Relaxed structures from a DFT study of these cases:
- a 2-atom Au cluster on bare α-Al2O3(0001)
- a single Au adatom on bare α-Al2O3(0001)
- a 3-atom Au cluster on bare α-Al2O3(0001)
- a 4-atom Au cluster on bare α-Al2O3(0001)
- a 5-atom Au cluster on bare α-Al2O3(0001)
- a 6-atom Au cluster on bare α-Al2O3(0001)

They can include metastable forms and reference structures, such as a clean host or a free molecule. Learned potentials proposed many of the starting structures, and made any amorphous part.

A slab (Al56Au4O84), relaxed in r2SCAN+rVV10 with the first 35 atoms held:
144
Lattice="12.5758 0 0 -6.2879 10.891 0 0 0 25.3" pbc="T T F"
Al 0.001 0 2
Al 8.085 1.556 2
Al 3.594 3.112 2
Al -0.897 4.668 2
Al 7.187 6.224 2
Al 2.696 7.78 2
Al -1.796 9.336 2
O 11.002 0.59 2.137
O 1.299 1.069 2.137
O 3.871 1.453 2.137
O 6.511 2.146 2.137
O 9.383 2.625 2.137
O -0.621 3.009 2.137
O 2.019 3.702 2.137
O 4.892 4.181 2.137
O 7.464 4.565 2.137
O -2.472 5.258 2.137
O 0.401 5.737 2.137
O 2.972 6.121 2.137
O 5.612 6.814 2.137
O -4.091 7.293 2.137
O -1.519 7.677 2.137
O 1.121 8.369 2.137
O 3.994 8.848 2.137
O 6.565 9.233 2.137
O -3.37 9.925 2.137
O -0.498 10.404 2.137
O 2.074 10.789 2.137
Al 5.39 1.038 3.002
Al 0.899 2.593 3.002
Al 8.984 4.149 3.002
Al 4.492 5.705 3.002
Al 0.001 7.261 3.002
Al -4.49 8.817 3.002
Al 3.594 10.373 3.002
Al 2.694 0.52 3.287
Al 10.783 2.074 3.285
Al 6.288 3.631 3.286
Al 1.797 5.185 3.286
Al -2.694 6.743 3.285
Al 5.391 8.3 3.288
Al 0.899 9.854 3.287
O 4.279 0.061 4.282
O 6.791 0.561 4.284
O 9.591 0.933 4.283
O -0.215 1.617 4.27
O 2.303 2.116 4.278
O 5.104 2.495 4.288
O 7.868 3.173 4.285
O 10.377 3.675 4.274
O 0.616 4.048 4.272
O 3.387 4.732 4.28
O 5.895 5.227 4.287
O 8.692 5.6 4.282
O -1.115 6.287 4.278
O 1.407 6.787 4.285
O 4.203 7.155 4.286
O 6.969 7.837 4.282
O -3.089 8.339 4.282
O -0.287 8.713 4.284
O 2.478 9.4 4.286
O 4.993 9.895 4.282
O -4.777 10.261 4.274
Al 0.007 0.002 5.166
Al 8.084 1.554 5.168
Al 3.588 3.112 5.176
Al -0.895 4.666 5.159
Al 7.189 6.224 5.178
Al 2.697 7.783 5.178
Al -1.799 9.335 5.178
Al 5.386 1.036 5.588
Al 0.908 2.592 5.609
Al 8.982 4.151 5.58
Al 4.491 5.703 5.577
Al 0 7.264 5.584
Al -4.492 8.818 5.587
Al 3.596 10.37 5.596
O 1.109 0.951 6.444
O -0.633 3.229 6.42
O 8.378 0.112 6.499
O 11.178 0.484 6.465
O 3.882 1.663 6.474
O 6.684 2.034 6.482
O 9.201 2.523 6.483
O 2.221 3.605 6.45
O 4.701 4.109 6.516
O 7.479 4.766 6.487
O -2.308 5.141 6.482
O 0.208 5.647 6.46
O 2.993 6.307 6.506
O 5.778 6.693 6.49
O 8.296 7.195 6.477
O -1.509 7.884 6.479
O 1.299 8.253 6.487
O 3.804 8.743 6.473
O 6.571 9.437 6.472
O -3.196 9.812 6.478
O -0.678 10.311 6.485
Al 10.828 2.089 7.393
Al 2.674 0.528 7.475
Al 6.281 3.627 7.486
Al 1.768 5.158 7.458
Al -2.692 6.743 7.473
Al 5.39 8.31 7.468
Al 0.901 9.851 7.486
Al 0.007 0.022 7.748
Al 8.072 1.554 7.743
Al -0.894 4.653 7.737
Al 3.559 3.086 7.763
Al 7.19 6.228 7.76
Al 2.691 7.773 7.762
Al -1.8 9.339 7.759
O 0.617 4.194 8.523
O 6.967 0.451 8.635
O 9.626 1.118 8.633
O -0.381 1.562 8.579
O 2.412 1.997 8.568
O 5.099 2.688 8.625
O 7.694 3.067 8.629
O -2.029 3.537 8.605
O 6.078 5.11 8.626
O 8.708 5.816 8.626
O -1.297 6.176 8.615
O 1.569 6.653 8.623
O 4.214 7.369 8.624
O 6.785 7.751 8.618
O -2.918 8.226 8.621
O -0.277 8.91 8.623
O 2.3 9.299 8.639
O 5.17 9.793 8.606
O -4.776 10.471 8.621
O -2.201 10.86 8.624
Al 8.977 4.159 8.732
O 3.189 4.619 8.699
Al 4.501 5.706 8.661
Al 5.385 1.033 8.785
Al -0.005 7.249 8.773
Al -4.493 8.817 8.774
Al 3.606 10.323 8.937
Al 0.896 2.6 9.164
Au 10.446 1.478 10.619
Au 2.171 3.913 10.886
Au 0.216 2.535 11.73
Au 10.894 1.307 13.098

A slab (Al56Au4O84), relaxed in r2SCAN+rVV10 with the first 35 atoms held:
144
Lattice="12.5758 0 0 -6.2879 10.891 0 0 0 25.3" pbc="T T F"
Al 0.001 0 2
Al 8.085 1.556 2
Al 3.594 3.112 2
Al -0.897 4.668 2
Al 7.187 6.224 2
Al 2.696 7.78 2
Al -1.796 9.336 2
O 11.002 0.59 2.137
O 1.299 1.069 2.137
O 3.871 1.453 2.137
O 6.511 2.146 2.137
O 9.383 2.625 2.137
O -0.621 3.009 2.137
O 2.019 3.702 2.137
O 4.892 4.181 2.137
O 7.464 4.565 2.137
O -2.472 5.258 2.137
O 0.401 5.737 2.137
O 2.972 6.121 2.137
O 5.612 6.814 2.137
O -4.091 7.293 2.137
O -1.519 7.677 2.137
O 1.121 8.369 2.137
O 3.994 8.848 2.137
O 6.565 9.233 2.137
O -3.37 9.925 2.137
O -0.498 10.404 2.137
O 2.074 10.789 2.137
Al 5.39 1.038 3.002
Al 0.899 2.593 3.002
Al 8.984 4.149 3.002
Al 4.492 5.705 3.002
Al 0.001 7.261 3.002
Al -4.49 8.817 3.002
Al 3.594 10.373 3.002
Al 2.695 0.52 3.285
Al 10.781 2.067 3.281
Al 6.284 3.631 3.284
Al 1.802 5.187 3.283
Al -2.692 6.748 3.281
Al 5.389 8.301 3.285
Al 0.899 9.853 3.284
O 4.274 0.063 4.283
O 6.78 0.557 4.273
O 9.586 0.952 4.29
O -0.211 1.626 4.273
O 2.303 2.119 4.28
O 5.103 2.49 4.279
O 7.877 3.169 4.287
O 10.386 3.681 4.281
O 0.619 4.045 4.277
O 3.387 4.729 4.28
O 5.913 5.224 4.298
O 8.694 5.599 4.288
O -1.125 6.274 4.296
O 1.398 6.782 4.282
O 4.21 7.147 4.276
O 6.972 7.846 4.278
O -3.09 8.339 4.281
O -0.294 8.706 4.282
O 2.477 9.401 4.278
O 4.993 9.9 4.272
O -4.778 10.269 4.277
Al -0.002 0.004 5.168
Al 8.055 1.535 5.187
Al 3.597 3.113 5.179
Al -0.873 4.653 5.168
Al 7.19 6.252 5.193
Al 2.702 7.78 5.173
Al -1.801 9.337 5.181
Al 8.985 4.146 5.5
Al 5.381 1.035 5.592
Al 0.909 2.587 5.594
Al 4.499 5.703 5.59
Al -0.003 7.27 5.587
Al -4.494 8.829 5.59
Al 3.592 10.371 5.614
O 11.195 0.493 6.434
O 3.811 8.73 6.442
O 8.363 0.14 6.458
O 1.119 0.97 6.468
O 3.873 1.664 6.481
O 6.679 2.026 6.47
O 9.218 2.611 6.544
O -0.616 3.227 6.467
O 2.198 3.597 6.475
O 4.713 4.082 6.484
O 7.544 4.73 6.541
O 0.203 5.638 6.471
O 2.986 6.323 6.477
O 5.802 6.691 6.485
O 8.294 7.209 6.473
O -1.517 7.879 6.487
O 1.292 8.259 6.471
O 6.57 9.443 6.469
O -3.196 9.818 6.479
O -0.683 10.307 6.479
O -2.36 5.101 6.553
Al 2.683 0.525 7.479
Al 10.798 2.018 7.451
Al 6.274 3.601 7.512
Al 1.813 5.194 7.473
Al -2.71 6.774 7.52
Al 5.37 8.331 7.486
Al 0.92 9.863 7.482
Al -0.866 4.682 7.747
Al 6.272 10.883 7.749
Al 8.097 1.526 7.808
Al 3.584 3.111 7.761
Al 7.175 6.256 7.8
Al 2.705 7.812 7.751
Al -1.791 9.349 7.761
Al 8.939 4.17 8.153
O 6.955 0.44 8.643
O 9.639 1.097 8.6
O -0.385 1.54 8.591
O 2.464 2.011 8.634
O 5.096 2.689 8.639
O 7.692 3.076 8.595
O -2.038 3.575 8.615
O 0.629 4.25 8.621
O 3.19 4.637 8.628
O 6.055 5.119 8.618
O 8.71 5.814 8.598
O -1.281 6.197 8.62
O 1.583 6.683 8.614
O 4.212 7.37 8.628
O 6.776 7.778 8.639
O -2.92 8.253 8.641
O -0.272 8.928 8.627
O 2.327 9.344 8.571
O 5.13 9.808 8.582
O -4.78 10.488 8.626
O -2.203 10.868 8.626
Al 5.386 1.036 8.801
Al 4.485 5.711 8.769
Al 0.01 7.274 8.772
Al -4.497 8.837 8.808
Al 0.902 2.599 8.879
Al 3.602 10.365 9.169
Au -1.579 3.195 10.635
Au 3.308 9.49 11.458
Au 10.656 0.848 11.876
Au -0.817 2.912 13.038

A slab (Al56Au4O84), relaxed in r2SCAN+rVV10 with the first 35 atoms held:
144
Lattice="12.5758 0 0 -6.2879 10.891 0 0 0 25.3" pbc="T T F"
Al 0.001 0 2
Al 8.085 1.556 2
Al 3.594 3.112 2
Al -0.897 4.668 2
Al 7.187 6.224 2
Al 2.696 7.78 2
Al -1.796 9.336 2
O 11.002 0.59 2.137
O 1.299 1.069 2.137
O 3.871 1.453 2.137
O 6.511 2.146 2.137
O 9.383 2.625 2.137
O -0.621 3.009 2.137
O 2.019 3.702 2.137
O 4.892 4.181 2.137
O 7.464 4.565 2.137
O -2.472 5.258 2.137
O 0.401 5.737 2.137
O 2.972 6.121 2.137
O 5.612 6.814 2.137
O -4.091 7.293 2.137
O -1.519 7.677 2.137
O 1.121 8.369 2.137
O 3.994 8.848 2.137
O 6.565 9.233 2.137
O -3.37 9.925 2.137
O -0.498 10.404 2.137
O 2.074 10.789 2.137
Al 5.39 1.038 3.002
Al 0.899 2.593 3.002
Al 8.984 4.149 3.002
Al 4.492 5.705 3.002
Al 0.001 7.261 3.002
Al -4.49 8.817 3.002
Al 3.594 10.373 3.002
Al 2.689 0.518 3.281
Al 10.782 2.075 3.285
Al 6.293 3.635 3.285
Al 1.796 5.191 3.286
Al -2.694 6.739 3.284
Al 5.391 8.298 3.287
Al 0.902 9.848 3.283
O 4.286 0.06 4.277
O 6.794 0.567 4.29
O 9.601 0.934 4.28
O -0.208 1.616 4.279
O 2.319 2.115 4.297
O 5.096 2.489 4.289
O 7.858 3.158 4.299
O 10.384 3.668 4.283
O 0.616 4.038 4.279
O 3.376 4.736 4.281
O 5.892 5.227 4.283
O 8.691 5.59 4.276
O -1.113 6.289 4.276
O 1.402 6.792 4.281
O 4.202 7.159 4.286
O 6.967 7.839 4.281
O -3.101 8.335 4.267
O -0.289 8.735 4.289
O 2.484 9.403 4.277
O 4.993 9.897 4.277
O -4.776 10.271 4.277
Al 8.112 1.538 5.196
Al 3.594 3.143 5.193
Al -0.895 4.672 5.176
Al 7.19 6.222 5.18
Al 2.692 7.79 5.184
Al -1.825 9.315 5.156
Al 6.287 10.884 5.171
Al 5.392 1.035 5.497
Al 0.899 2.595 5.581
Al 8.979 4.147 5.59
Al 4.491 5.72 5.59
Al 0.011 7.265 5.618
Al -4.501 8.809 5.612
Al 3.602 10.366 5.591
O -1.52 7.913 6.435
O -3.175 9.826 6.443
O 8.39 0.106 6.482
O 11.18 0.479 6.48
O 1.12 0.974 6.47
O 3.942 1.611 6.54
O 6.615 1.994 6.548
O 9.185 2.523 6.485
O -0.603 3.209 6.481
O 2.204 3.567 6.497
O 4.697 4.098 6.479
O 7.47 4.766 6.487
O -2.301 5.143 6.473
O 0.22 5.621 6.45
O 2.981 6.329 6.487
O 5.786 6.704 6.49
O 8.3 7.177 6.457
O 1.313 8.28 6.464
O 3.815 8.758 6.49
O 6.56 9.447 6.46
O -0.684 10.402 6.564
Al 2.661 0.489 7.439
Al 10.796 2.077 7.48
Al 6.289 3.664 7.519
Al 1.779 5.211 7.49
Al -2.687 6.748 7.468
Al 5.401 8.301 7.488
Al 0.92 9.829 7.536
Al -1.788 9.281 7.737
Al 8.117 1.545 7.805
Al 3.593 3.125 7.803
Al -0.889 4.7 7.758
Al 7.204 6.25 7.765
Al 2.677 7.774 7.769
Al 6.293 10.87 7.752
Al 5.449 1.063 8.133
O 6.976 0.438 8.61
O 9.637 1.138 8.643
O -0.384 1.509 8.62
O 2.47 1.976 8.627
O 5.124 2.69 8.596
O 7.707 3.092 8.623
O -2.002 3.567 8.618
O 0.623 4.255 8.629
O 3.186 4.649 8.646
O 6.075 5.141 8.639
O 8.716 5.818 8.635
O -1.28 6.231 8.578
O 1.533 6.686 8.603
O 4.211 7.371 8.632
O 6.804 7.767 8.63
O -2.959 8.234 8.571
O -0.281 8.872 8.599
O 5.182 9.78 8.644
O -4.753 10.427 8.579
O -2.155 10.88 8.612
Al 0.899 2.595 8.737
O 2.311 9.294 8.657
Al 9.002 4.161 8.774
Al 4.492 5.715 8.758
Al 3.606 10.367 8.777
Al -0.011 7.255 9.142
Al -4.494 8.801 9.1
Au -2.817 10.396 10.569
Au -1.937 8.035 11.493
Au 0.321 6.909 11.571
Au -4.465 8.766 11.73

A slab (Al56Au4O84), relaxed in r2SCAN+rVV10 with the first 35 atoms held:
144
Lattice="12.5758 0 0 -6.2879 10.891 0 0 0 25.3" pbc="T T F"
Al 0.001 0 2
Al 8.085 1.556 2
Al 3.594 3.112 2
Al -0.897 4.668 2
Al 7.187 6.224 2
Al 2.696 7.78 2
Al -1.796 9.336 2
O 11.002 0.59 2.137
O 1.299 1.069 2.137
O 3.871 1.453 2.137
O 6.511 2.146 2.137
O 9.383 2.625 2.137
O -0.621 3.009 2.137
O 2.019 3.702 2.137
O 4.892 4.181 2.137
O 7.464 4.565 2.137
O -2.472 5.258 2.137
O 0.401 5.737 2.137
O 2.972 6.121 2.137
O 5.612 6.814 2.137
O -4.091 7.293 2.137
O -1.519 7.677 2.137
O 1.121 8.369 2.137
O 3.994 8.848 2.137
O 6.565 9.233 2.137
O -3.37 9.925 2.137
O -0.498 10.404 2.137
O 2.074 10.789 2.137
Al 5.39 1.038 3.002
Al 0.899 2.593 3.002
Al 8.984 4.149 3.002
Al 4.492 5.705 3.002
Al 0.001 7.261 3.002
Al -4.49 8.817 3.002
Al 3.594 10.373 3.002
Al 2.696 0.52 3.286
Al 10.786 2.08 3.28
Al 6.288 3.635 3.285
Al 1.795 5.184 3.285
Al -2.695 6.741 3.286
Al 5.393 8.293 3.286
Al 0.893 9.853 3.282
O 4.285 0.06 4.284
O 6.809 0.555 4.297
O 9.586 0.927 4.277
O -0.225 1.601 4.289
O 2.301 2.112 4.281
O 5.106 2.488 4.285
O 7.864 3.181 4.276
O 10.377 3.67 4.27
O 0.611 4.043 4.271
O 3.382 4.739 4.279
O 5.887 5.237 4.278
O 8.692 5.604 4.279
O -1.111 6.289 4.274
O 1.399 6.782 4.277
O 4.197 7.178 4.301
O 6.971 7.841 4.282
O -3.087 8.338 4.285
O -0.286 8.715 4.282
O 2.483 9.394 4.289
O 4.998 9.902 4.287
O -4.769 10.262 4.275
Al 8.087 1.588 5.167
Al 3.592 3.119 5.178
Al -0.902 4.666 5.162
Al 7.185 6.221 5.182
Al 2.667 7.766 5.194
Al -1.794 9.331 5.184
Al -6.255 10.876 5.188
Al 3.595 10.376 5.496
Al 5.387 1.032 5.589
Al 0.903 2.593 5.61
Al 8.985 4.163 5.613
Al 4.493 5.713 5.592
Al -0.01 7.253 5.589
Al -4.482 8.806 5.592
O 9.192 2.504 6.448
O -0.629 3.224 6.426
O 2.212 3.599 6.45
O -2.285 5.163 6.447
O 11.101 0.452 6.535
O 1.091 0.952 6.465
O 3.882 1.657 6.482
O 6.695 2.022 6.476
O 4.711 4.094 6.485
O 7.457 4.779 6.464
O 0.219 5.64 6.471
O 2.985 6.347 6.488
O 5.784 6.708 6.49
O 8.302 7.191 6.488
O -1.51 7.882 6.486
O 1.287 8.243 6.476
O 6.59 9.438 6.476
O -3.196 9.813 6.486
O -0.675 10.309 6.492
O 8.447 0.066 6.558
O 3.811 8.843 6.55
Al 10.806 2.124 7.427
Al 2.677 0.532 7.487
Al 6.294 3.644 7.483
Al 1.778 5.155 7.484
Al -2.698 6.715 7.486
Al 5.427 8.293 7.519
Al 0.881 9.829 7.524
Al -0.897 4.66 7.736
Al 0.015 0.024 7.806
Al 8.065 1.59 7.752
Al 3.569 3.108 7.759
Al 7.205 6.201 7.77
Al 2.672 7.749 7.805
Al -1.811 9.33 7.765
Al 3.595 10.304 8.131
O 10.511 3.572 8.539
O 6.96 0.464 8.624
O 9.603 1.087 8.615
O -0.396 1.574 8.598
O 2.428 2.014 8.597
O 5.106 2.7 8.621
O 7.709 3.109 8.609
O 0.609 4.213 8.582
O 3.185 4.631 8.63
O 6.07 5.111 8.642
O 8.713 5.774 8.633
O -1.303 6.172 8.632
O 1.554 6.643 8.643
O 4.218 7.351 8.624
O 6.804 7.728 8.645
O -2.919 8.214 8.633
O -0.297 8.909 8.646
O 2.285 9.295 8.605
O 5.168 9.787 8.596
O -4.761 10.475 8.65
O -2.206 10.859 8.632
Al 5.378 1.04 8.753
Al 4.491 5.694 8.758
Al -0.014 7.249 8.783
Al -4.488 8.813 8.778
Al 0.887 2.606 9.127
Al 8.991 4.152 9.101
Au 9.753 1.896 10.56
Au 1.504 2.584 11.525
Au -0.899 3.34 11.657
Au 9.19 4.182 11.721

A slab (Al56Au4O84), relaxed in r2SCAN+rVV10 with the first 35 atoms held:
144
Lattice="12.5758 0 0 -6.2879 10.891 0 0 0 25.3" pbc="T T F"
Al 0.001 0 2
Al 8.085 1.556 2
Al 3.594 3.112 2
Al -0.897 4.668 2
Al 7.187 6.224 2
Al 2.696 7.78 2
Al -1.796 9.336 2
O 11.002 0.59 2.137
O 1.299 1.069 2.137
O 3.871 1.453 2.137
O 6.511 2.146 2.137
O 9.383 2.625 2.137
O -0.621 3.009 2.137
O 2.019 3.702 2.137
O 4.892 4.181 2.137
O 7.464 4.565 2.137
O -2.472 5.258 2.137
O 0.401 5.737 2.137
O 2.972 6.121 2.137
O 5.612 6.814 2.137
O -4.091 7.293 2.137
O -1.519 7.677 2.137
O 1.121 8.369 2.137
O 3.994 8.848 2.137
O 6.565 9.233 2.137
O -3.37 9.925 2.137
O -0.498 10.404 2.137
O 2.074 10.789 2.137
Al 5.39 1.038 3.002
Al 0.899 2.593 3.002
Al 8.984 4.149 3.002
Al 4.492 5.705 3.002
Al 0.001 7.261 3.002
Al -4.49 8.817 3.002
Al 3.594 10.373 3.002
Al 2.693 0.515 3.286
Al 10.78 2.076 3.286
Al 6.293 3.625 3.28
Al 1.791 5.187 3.285
Al -2.691 6.744 3.283
Al 5.394 8.304 3.282
Al 0.898 9.855 3.284
O 4.281 0.071 4.279
O 6.79 0.568 4.278
O 9.594 0.931 4.276
O -0.215 1.615 4.286
O 2.297 2.111 4.281
O 5.095 2.507 4.297
O 7.868 3.175 4.277
O 10.389 3.67 4.281
O 0.613 4.044 4.283
O 3.383 4.725 4.289
O 5.891 5.237 4.277
O 8.706 5.594 4.267
O -1.1 6.288 4.276
O 1.422 6.782 4.299
O 4.199 7.156 4.289
O 6.954 7.828 4.288
O -3.092 8.338 4.276
O -0.282 8.714 4.283
O 2.477 9.403 4.279
O 4.989 9.896 4.276
O -4.784 10.265 4.28
Al 8.092 1.558 5.17
Al 3.567 3.097 5.192
Al -0.898 4.671 5.18
Al 7.22 6.208 5.155
Al 2.698 7.811 5.195
Al -1.801 9.336 5.175
Al 6.282 10.883 5.183
Al 4.494 5.707 5.497
Al 5.39 1.037 5.581
Al 0.886 2.585 5.589
Al 8.995 4.144 5.612
Al 0.005 7.258 5.59
Al -4.499 8.823 5.618
Al 3.595 10.383 5.591
O 7.452 4.784 6.443
O 8.281 7.173 6.434
O -3.18 9.827 6.449
O 8.369 0.108 6.48
O 11.169 0.481 6.489
O 1.115 0.973 6.485
O 3.894 1.681 6.495
O 6.683 2.039 6.469
O 9.201 2.512 6.46
O -0.614 3.214 6.489
O 2.188 3.575 6.478
O 4.721 4.163 6.538
O -2.279 5.155 6.457
O 0.223 5.641 6.486
O 3.051 6.287 6.547
O -1.506 7.882 6.472
O 1.308 8.249 6.484
O 3.8 8.768 6.481
O 6.547 9.444 6.463
O -0.679 10.319 6.48
O 5.708 6.654 6.563
Al 6.332 3.616 7.439
Al 2.684 0.491 7.49
Al 10.772 2.083 7.487
Al 1.769 5.17 7.518
Al -2.702 6.746 7.467
Al 5.402 8.33 7.536
Al 0.889 9.867 7.479
Al 7.231 6.258 7.736
Al 8.102 1.57 7.752
Al 3.583 3.105 7.802
Al -0.929 4.67 7.764
Al 2.689 7.813 7.804
Al -1.828 9.327 7.757
Al -6.273 10.878 7.768
Al 4.441 5.744 8.135
O 6.971 0.469 8.62
O 9.601 1.153 8.643
O -0.402 1.517 8.632
O 2.467 1.99 8.645
O 5.14 2.706 8.626
O 7.72 3.117 8.578
O -2.043 3.565 8.629
O 0.597 4.246 8.639
O 3.195 4.648 8.596
O 6.029 5.141 8.612
O 8.723 5.768 8.57
O -1.311 6.195 8.634
O 1.555 6.684 8.622
O 4.219 7.378 8.61
O 6.831 7.767 8.599
O -2.958 8.223 8.577
O -0.291 8.929 8.617
O 2.282 9.332 8.643
O -4.759 10.431 8.602
O -2.199 10.859 8.629
Al 5.389 1.037 8.736
O 5.17 9.802 8.656
Al 0.891 2.589 8.758
Al -0.018 7.27 8.773
Al 3.594 10.386 8.777
Al 8.999 4.155 9.1
Al -4.479 8.81 9.142
Au 6.779 4.812 10.57
Au 8.393 6.753 11.484
Au -4.338 9.271 11.571
Au 9.017 4.198 11.729

A slab (Al56Au4O84), relaxed in r2SCAN+rVV10 with the first 35 atoms held:
144
Lattice="12.5758 0 0 -6.2879 10.891 0 0 0 25.3" pbc="T T F"
Al 0.001 0 2
Al 8.085 1.556 2
Al 3.594 3.112 2
Al -0.897 4.668 2
Al 7.187 6.224 2
Al 2.696 7.78 2
Al -1.796 9.336 2
O 11.002 0.59 2.137
O 1.299 1.069 2.137
O 3.871 1.453 2.137
O 6.511 2.146 2.137
O 9.383 2.625 2.137
O -0.621 3.009 2.137
O 2.019 3.702 2.137
O 4.892 4.181 2.137
O 7.464 4.565 2.137
O -2.472 5.258 2.137
O 0.401 5.737 2.137
O 2.972 6.121 2.137
O 5.612 6.814 2.137
O -4.091 7.293 2.137
O -1.519 7.677 2.137
O 1.121 8.369 2.137
O 3.994 8.848 2.137
O 6.565 9.233 2.137
O -3.37 9.925 2.137
O -0.498 10.404 2.137
O 2.074 10.789 2.137
Al 5.39 1.038 3.002
Al 0.899 2.593 3.002
Al 8.984 4.149 3.002
Al 4.492 5.705 3.002
Al 0.001 7.261 3.002
Al -4.49 8.817 3.002
Al 3.594 10.373 3.002
Al 2.694 0.52 3.283
Al 10.783 2.074 3.281
Al 6.288 3.631 3.283
Al 1.797 5.185 3.283
Al -2.694 6.744 3.281
Al 5.391 8.3 3.284
Al 0.899 9.854 3.284
O 4.28 0.062 4.282
O 6.791 0.561 4.284
O 9.591 0.933 4.283
O -0.215 1.617 4.269
O 2.302 2.116 4.277
O 5.104 2.495 4.287
O 7.869 3.173 4.285
O 10.376 3.676 4.274
O 0.616 4.048 4.272
O 3.388 4.732 4.279
O 5.895 5.227 4.288
O 8.692 5.6 4.281
O -1.115 6.287 4.276
O 1.408 6.787 4.286
O 4.203 7.154 4.286
O 6.97 7.837 4.282
O -3.089 8.338 4.281
O -0.286 8.713 4.285
O 2.478 9.401 4.286
O 4.993 9.894 4.28
O -4.777 10.261 4.273
Al 0.006 0.003 5.165
Al 8.084 1.553 5.17
Al 3.588 3.112 5.176
Al -0.895 4.667 5.16
Al 7.189 6.223 5.179
Al 2.698 7.785 5.179
Al -1.799 9.335 5.179
Al 5.386 1.036 5.588
Al 0.907 2.591 5.608
Al 8.982 4.149 5.578
Al 4.492 5.702 5.575
Al -0.001 7.264 5.583
Al -4.493 8.818 5.585
Al 3.596 10.369 5.597
O 1.109 0.95 6.442
O -0.634 3.229 6.42
O 2.221 3.606 6.449
O 8.378 0.112 6.498
O 11.177 0.484 6.462
O 3.883 1.663 6.473
O 6.683 2.034 6.483
O 9.201 2.523 6.485
O 4.701 4.11 6.52
O 7.481 4.764 6.488
O -2.31 5.14 6.483
O 0.208 5.648 6.46
O 2.994 6.305 6.51
O 5.778 6.692 6.49
O 8.297 7.196 6.477
O -1.508 7.884 6.48
O 1.299 8.253 6.489
O 3.803 8.742 6.472
O 6.571 9.435 6.472
O -3.197 9.812 6.478
O -0.677 10.311 6.487
Al 10.828 2.088 7.394
Al 2.672 0.528 7.475
Al 6.282 3.625 7.49
Al 1.766 5.159 7.456
Al -2.692 6.744 7.476
Al 5.389 8.31 7.47
Al 0.903 9.852 7.489
Al 0.007 0.02 7.746
Al 8.073 1.553 7.744
Al -0.895 4.651 7.739
Al 3.559 3.085 7.763
Al 7.191 6.228 7.762
Al 2.692 7.775 7.765
Al -1.799 9.339 7.761
O 0.619 4.192 8.524
O 6.97 0.45 8.638
O 9.628 1.118 8.632
O -0.381 1.561 8.577
O 2.411 1.996 8.567
O 5.099 2.688 8.627
O 7.694 3.065 8.632
O -2.027 3.535 8.61
O 6.08 5.109 8.628
O 8.709 5.817 8.628
O -1.296 6.174 8.617
O 1.57 6.651 8.624
O 4.216 7.37 8.626
O 6.785 7.751 8.621
O -2.917 8.227 8.623
O -0.275 8.911 8.626
O 2.302 9.3 8.643
O 5.17 9.792 8.606
O -4.777 10.472 8.623
O -2.202 10.861 8.625
Al 8.979 4.158 8.727
O 3.189 4.617 8.707
Al 4.502 5.706 8.653
Al 5.386 1.032 8.785
Al -0.004 7.248 8.772
Al -4.492 8.818 8.775
Al 3.609 10.324 8.956
Al 0.895 2.597 9.165
Au 10.447 1.435 10.627
Au 2.17 3.926 10.877
Au 0.244 2.513 11.729
Au 10.963 1.21 13.083
